Relaxed surfaces of CaNi2Zn3 (P6/mmm)

Miller indices refer to the conventional cell with roughly a = 5.2 Å, c = 3.9 Å. A slab's termination, or an adsorbate's site, needn't be the most stable one. Unless it was free, the lattice is the bulk crystal's, which may come from another functional.

A (10-11) slab (10 Ca, 20 Ni and 30 Zn atoms), relaxed in r2SCAN+rVV10 with the first 24 atoms held:
60
Lattice="6.4945 0 0 2.3465 9.5158 0 0 0 29.7569" pbc="T T F"
Ca 2.346 1.023 12.422
Zn 5.594 1.023 12.422
Zn 4.557 3.402 12.422
Zn 3.52 5.781 12.422
Ca 6.767 5.781 12.422
Zn 2.483 8.16 12.422
Ni 6.767 2.95 13.405
Ni 4.693 7.708 13.405
Zn 2.483 3.913 13.896
Zn 6.903 8.671 13.896
Ni 0.272 0.119 14.387
Ni 4.693 4.877 14.387
Zn 1.446 2.046 15.37
Ca 4.693 2.046 15.37
Zn 6.903 4.425 15.37
Ca 2.619 6.804 15.37
Zn 5.866 6.804 15.37
Zn 4.829 9.183 15.37
Ni 2.619 3.973 16.352
Ni 7.039 8.731 16.352
Zn 0.409 0.178 16.843
Zn 4.829 4.936 16.843
Ni 2.619 1.142 17.335
Ni 7.039 5.9 17.335
Ni 1.994 0.735 7.824
Zn 4.252 1.778 7.995
Zn 2.318 6.764 8.108
Ni 4.354 7.833 8.603
Ni 6.433 2.615 8.667
Ca 4.394 4.743 9.228
Zn 7.611 4.722 9.393
Zn 6.561 7.096 9.45
Zn 2.209 2.411 9.461
Ca 8.754 9.491 9.496
Zn 3.297 0.031 9.616
Ni 4.453 2.026 10.432
Ni 2.257 6.611 10.476
Zn 6.66 2.931 10.997
Zn 4.529 7.607 10.96
Ni 2.391 3.89 11.394
Ni 6.768 8.552 11.48
Zn 4.832 0.693 18.328
Ca 7.054 3.07 18.332
Zn 2.74 5.438 18.337
Ca 4.996 7.844 18.313
Zn 8.177 7.817 18.308
Zn 3.819 3.068 18.351
Ni 4.962 5.031 19.291
Ni 0.481 0.175 19.356
Zn 2.691 1.181 19.682
Zn 7.213 5.963 19.877
Ni 2.964 7.026 20.18
Ni 4.917 2.042 20.385
Zn 6.092 3.978 21.13
Zn 5.08 6.532 21.152
Zn 0.705 1.735 21.303
Zn 4.158 8.862 21.302
Ca 2.932 4.181 21.364
Ca 7.452 8.814 21.436
Ni 3.088 1.348 21.901

A (21-32) slab (16 Ca, 32 Ni and 48 Zn atoms), relaxed in r2SCAN+rVV10:
96
Lattice="11.9069 0 0 5.1195 11.9375 0 0 0 25.2719" pbc="T T F"
Zn 9.027 1.121 7.562
Zn 5.621 7.16 7.739
Ni 10.815 2.599 7.971
Ca 2.51 5.839 8.001
Ca 5.105 11.877 7.969
Ni 13.31 8.461 8.1
Zn 15.704 8.881 8.107
Zn 1.286 2.9 8.178
Zn 14.009 10.743 8.719
Ni 3.583 3.164 8.815
Zn 5.451 4.854 8.763
Zn 11.486 4.859 8.789
Ni 6.125 9.244 8.762
Zn 8.014 10.881 8.786
Ni 4.662 0.523 9.228
Ca 8.447 3.728 9.228
Ca 10.958 9.68 9.172
Ni 7.286 6.42 9.254
Zn 7.164 0.678 9.368
Zn 9.814 6.658 9.399
Ni 12.216 6.989 9.738
Ni 9.594 0.932 9.857
Zn 5.59 2.611 10.035
Zn 8.085 8.552 10.006
Zn 11.496 2.59 10.159
Zn 14.135 8.603 10.213
Ni 15.976 10.244 10.173
Ni 13.402 4.171 10.27
Ca 2.528 1.439 10.744
Ca 5.099 7.437 10.75
Zn 3.878 4.463 10.756
Zn 6.442 10.438 10.772
Ni 6.315 4.73 11.09
Ni 8.896 10.635 11.078
Zn 11.468 0.338 11.343
Zn 13.998 6.279 11.305
Zn 5.583 0.349 11.404
Ni 7.439 1.961 11.491
Zn 8.171 6.334 11.455
Ni 9.967 8.017 11.459
Zn 9.802 2.197 12.008
Ca 11.059 5.162 11.98
Zn 12.341 8.152 11.959
Ca 13.599 11.123 11.989
Ni 12.233 2.418 12.431
Ni 14.767 8.309 12.488
Zn 8.084 4.028 12.62
Zn 4.666 10.004 12.609
Zn 2.179 4.043 12.663
Zn 10.668 10.019 12.652
Ni 3.985 5.738 12.784
Ni 6.52 11.629 12.841
Ca 5.154 2.924 13.283
Zn 6.411 5.895 13.313
Ca 7.694 8.885 13.292
Zn 8.95 11.85 13.264
Ni 6.194 0.149 13.781
Ni 8.785 6.03 13.812
Zn 10.582 7.713 13.817
Zn 2.164 1.771 13.929
Zn 8.05 1.761 13.868
Zn 4.754 7.768 13.967
Ni 9.856 3.413 14.194
Ni 12.438 9.317 14.182
Ca 11.105 0.671 14.528
Zn 12.31 3.609 14.5
Ca 13.653 6.61 14.522
Zn 14.874 9.584 14.516
Ni 5.35 9.877 15.002
Ni 2.776 3.803 15.099
Zn 4.617 5.444 15.059
Zn 7.256 11.457 15.113
Zn 13.162 11.437 15.237
Zn 10.667 5.495 15.265
Ni 4.038 1.178 15.414
Ni 6.537 7.058 15.534
Zn 6.469 1.431 15.904
Zn 8.938 7.39 15.873
Ni 8.971 1.587 16.044
Ni 11.467 7.627 16.017
Ca 10.305 10.319 16.044
Ca 7.794 4.367 16.1
Zn 10.738 3.166 16.486
Ni 12.627 4.803 16.51
Zn 7.266 9.188 16.482
Zn 13.301 9.193 16.509
Ni 15.169 10.883 16.456
Zn 4.743 3.304 16.553
Zn 5.56 11.147 17.094
Zn 3.049 5.166 17.165
Ni 5.442 5.586 17.171
Ca 1.74 2.17 17.303
Ca 4.335 8.208 17.271
Ni 7.937 11.448 17.3
Zn 13.131 6.887 17.533
Zn 4.606 0.989 17.71
